Relaxed surfaces of Sn3O4 (P42/mbc)

Miller indices refer to the conventional cell with roughly a = 8.7 Å, c = 6.3 Å. A slab's termination, or an adsorbate's site, needn't be the most stable one. Unless it was free, the lattice is the bulk crystal's, which may come from another functional.

A (110) slab (32 O and 24 Sn atoms), relaxed in r2SCAN:
56
Lattice="6.2199 0 0 0 12.2777 0 0 0 26.3426" pbc="T T F"
Sn 3.11 7.887 7.569
Sn 0 10.53 7.569
O 1.555 9.208 8.073
O 4.665 9.208 8.073
Sn 3.11 0.436 8.807
O 3.11 2.693 8.794
O 0 3.446 8.794
Sn 0 5.703 8.807
O 3.11 7.781 9.787
O 0 10.636 9.787
O 1.516 0.995 10.071
O 4.704 0.995 10.071
Sn 1.555 3.069 10.065
Sn 4.665 3.069 10.065
O 1.594 5.144 10.071
O 4.626 5.144 10.071
Sn 1.555 9.208 10.166
Sn 4.665 9.208 10.166
O 0 7.895 10.298
O 3.11 10.522 10.298
Sn 0 0.176 11.243
Sn 3.11 5.963 11.243
O 0 2.856 11.492
O 3.11 3.283 11.492
O 1.555 9.208 12.213
O 4.665 9.208 12.213
Sn 0 8.068 13.105
Sn 3.11 10.348 13.105
Sn 3.11 1.929 13.237
Sn 0 4.209 13.237
O 1.555 3.069 14.13
O 4.665 3.069 14.13
O 3.11 8.994 14.85
O 0 9.422 14.85
Sn 3.11 6.315 15.1
Sn 0 12.101 15.1
O 3.11 1.756 16.045
O 0 4.383 16.045
Sn 1.555 3.069 16.176
Sn 4.665 3.069 16.176
O 1.594 7.134 16.271
O 4.626 7.134 16.271
Sn 1.555 9.208 16.278
Sn 4.665 9.208 16.278
O 1.516 11.283 16.271
O 4.704 11.283 16.271
O 0 1.642 16.555
O 3.11 4.497 16.555
Sn 0 6.574 17.535
O 0 8.832 17.549
O 3.11 9.585 17.549
Sn 3.11 11.842 17.535
O 1.555 3.069 18.269
O 4.665 3.069 18.269
Sn 0 1.748 18.773
Sn 3.11 4.391 18.773

A (100) slab (32 O and 24 Sn atoms), relaxed in r2SCAN:
56
Lattice="6.2199 0 0 0 8.6816 0 0 0 33.1057" pbc="T T F"
Sn 3.11 3.746 7.348
O 1.546 3.014 8.557
O 4.673 3.014 8.557
Sn 0 1.674 8.993
O 3.11 5.141 8.966
O 0 5.513 9.496
Sn 1.563 4.399 10.118
Sn 4.657 4.399 10.118
O 0 3.041 10.795
O 3.11 3.417 11.147
Sn 0 7.134 11.243
Sn 3.11 1.236 11.457
O 1.572 5.752 11.651
O 4.647 5.752 11.651
O 1.569 1.392 12.897
O 4.651 1.392 12.897
Sn 0 2.793 13.094
Sn 3.11 5.593 13.083
O 3.11 7.758 13.325
O 0 7.549 13.55
Sn 1.55 8.625 14.384
Sn 4.67 8.625 14.384
O 0 1.08 15.219
O 3.11 0.816 15.46
Sn 0 5.748 15.669
Sn 3.11 2.994 15.81
O 1.551 7.177 15.864
O 4.668 7.177 15.864
O 1.551 2.836 17.242
O 4.668 2.836 17.242
Sn 3.11 7.335 17.296
Sn 0 1.407 17.436
O 3.11 5.157 17.646
O 0 5.421 17.887
Sn 1.55 4.284 18.722
Sn 4.67 4.284 18.722
O 0 3.208 19.556
O 3.11 3.417 19.781
Sn 3.11 1.253 20.023
Sn 0 7.134 20.012
O 1.569 5.733 20.209
O 4.651 5.733 20.209
O 1.572 1.411 21.455
O 4.647 1.411 21.455
Sn 3.11 5.577 21.648
Sn 0 2.793 21.863
O 3.11 7.758 21.959
O 0 7.381 22.311
Sn 1.563 0.059 22.987
Sn 4.657 0.059 22.987
O 0 1.172 23.61
O 3.11 0.8 24.139
Sn 0 6.014 24.113
O 1.546 7.355 24.548
O 4.673 7.355 24.548
Sn 3.11 8.087 25.757
